Rb2NaRhI4Br2 (C2/m)

Rb2NaRhI4Br2 was modelled from Rb2NaRhBr6 (P-3m1; itself a constructed crystal) by replacing 66.7% of the Br by I in an ordered pattern.

How was it computed?
Our DFT code relaxed the cell in r2SCAN, with our DFT code's soft PAW datasets, plane waves to 500 eV, Gaussian smearing of 0.02 eV. That geometry also served for the hybrid HSE06 (VASP). A copy was also relaxed with PBEsol (VASP).

Computing times, on virtual CPUs of a shared AMD EPYC server
Method | k-points | One run
r2SCAN (our DFT code) | 4×4×4 | 81 s on 1 CPU
PBEsol (VASP) | 4×4×4 | not given
r2SCAN+D3(BJ) (our DFT code) | 4×4×4 | 40 s on 1 CPU
TASK (VASP) | 4×4×4 | not given
DD-r2SCANH (VASP) | 2×2×2 | not given
HSE06 (VASP) | 2×2×2 | not given
One run is the wall time to compute the 10-atom cell from scratch, at fixed geometry with those k-points, plus any analysis of its bands, orbitals and charges, which differs between methods. One run of DD-r2SCANH (VASP) leaves out the run for its permittivity.

Spin-orbit coupling is left out of the properties listed below, though the crystal holds I. The formation energy's elemental references include the Br2 molecule and the I2 molecule.

Where are the atoms?
data_Rb2NaRhI4Br2
_symmetry_space_group_name_H-M 'C2/m'
_symmetry_Int_Tables_number 12
_cell_length_a 13.433
_cell_length_b 7.926
_cell_length_c 7.311
_cell_angle_alpha 90
_cell_angle_beta 98.66
_cell_angle_gamma 90
loop_
_atom_site_label
_atom_site_fract_x
_atom_site_fract_y
_atom_site_fract_z
Na1 0 0 0
Br1 0.1474 0 0.3234
I1 0.4072 0.2587 0.272
Rb1 0.6555 0 0.3149
Rh1 0 0 0.5

What does the calculation predict?
Property | Method and value
Band gap (eV) | r2SCAN gives 1.58, HSE06 gives 2.26, PBEsol gives 1.33
Formation energy (eV/atom) | r2SCAN gives −1.333, PBEsol gives −1.188
Volume per atom (Å³) | r2SCAN gives 38.48, PBEsol gives 37.24
Mean electronic permittivity | r2SCAN gives 3.65, PBEsol gives 4.05

In r2SCAN the gap is indirect; the conduction edge is mainly Rh d and I p. The hybrid DD-r2SCANH in the program VASP disagrees on the band gap, giving 3.23 eV. LDA in our DFT code disagrees on the volume per atom, giving 33.65 Å³.

What is known of its stability?
At 0 K, r2SCAN finds a vibration that is very soft or unstable.